Relaxed point defects in SrSiO3 (C2/c)

Each is one defect in a periodic cell, named by the atoms that it adds and removes. Nearby atoms may have rearranged, and its site needn't be the most stable one. Unless it was free, the lattice is the bulk crystal's, which may come from another functional.

One interstitial Ag atom (AgO54Si18Sr18, net moment 1 μB), relaxed in r2SCAN with the lattice free:
91
Lattice="4.0277 -0.0044 -10.1028 -16.4401 0.0059 10.103 -1.8504 10.7957 20.2097" pbc="T T T"
O 1.101 0.517 -3.975
O -3.138 0.734 -4.034
Si -3.719 0.342 -2.595
Si 1.082 1.25 -2.553
Si -6.802 0.294 -2.512
O -5.27 0.955 -2.55
O -0.247 2.266 -2.533
O -3.077 0.751 -1.185
O -7.402 0.643 -1.078
Sr -1.095 1.744 -0.023
Sr -5.136 1.864 -0.02
O 1.141 2.949 1.02
O -3.221 2.922 1.138
O -8.534 1.349 2.528
O -5.884 1.344 2.496
Si -7.207 2.364 2.508
O -1.011 2.665 2.492
Si -2.56 3.301 2.537
Si 0.535 3.306 2.45
O 0.314 4.962 2.478
O -7.176 3.118 3.907
O -3.169 2.942 3.965
Sr -13.333 1.743 4.999
Sr -5.121 1.82 5.033
Sr -9.326 1.866 5.027
Sr -3.091 5.485 5.029
O -9.219 4.046 6.133
O -0.85 4.302 6.075
O -11.482 0.663 6.184
O -5.209 4.276 6.187
O 0.949 7.736 6.178
O -14.053 2.29 7.533
Si -1.445 3.945 7.51
O -2.998 4.578 7.549
Si -9.196 4.772 7.549
O -7.872 5.797 7.527
Si -4.535 3.922 7.587
O -13.207 4.32 8.916
O -15.294 0.519 8.968
O -9.165 4.042 8.962
O -5.159 4.266 9.014
O -3.013 7.686 8.963
Sr -13.328 1.826 10.091
Sr -11.297 5.306 10.095
Sr -7.124 5.384 10.074
Sr -2.938 5.483 10.067
Sr -0.948 8.962 10.081
O -9.068 6.534 11.133
O -11.259 3.106 11.2
O -5.064 6.717 11.186
O 1.146 10.315 11.17
O -1.047 6.524 11.251
O -6.363 4.962 12.618
Si -5.04 5.983 12.597
O -11.232 6.262 12.592
Si -12.779 6.9 12.642
Si -9.685 6.902 12.556
O -0.147 8.557 12.612
O -15.236 2.933 13.948
O -9.028 6.535 13.96
O -5.022 6.729 14.001
O -2.82 10.107 13.987
O -13.375 6.544 14.076
Sr -11.15 5.317 15.112
Sr -15.331 5.387 15.114
Sr -4.97 8.901 15.132
Sr -9.16 8.999 15.123
Sr -0.891 9.07 15.137
O -11.098 7.842 16.185
O -7.093 7.685 16.25
Si -11.699 7.46 17.612
O -13.26 8.06 17.649
O -5.79 9.478 17.637
O -14.56 5.77 17.677
Si -14.808 7.418 17.693
Si -7.09 8.43 17.657
O -8.425 9.43 17.676
Ag -2.918 10.191 17.667
O -11.047 7.854 19.012
O -15.431 7.744 19.133
Sr -9.158 8.924 20.199
Sr -13.149 9.067 20.163
O -6.906 10.117 21.26
O -11.269 10.107 21.36
O -13.94 8.564 22.665
Si -15.264 9.583 22.685
O -9.061 9.849 22.73
Si -7.512 10.481 22.688
Si -10.609 10.486 22.759
O -15.238 10.326 24.092
O -11.226 10.128 24.184
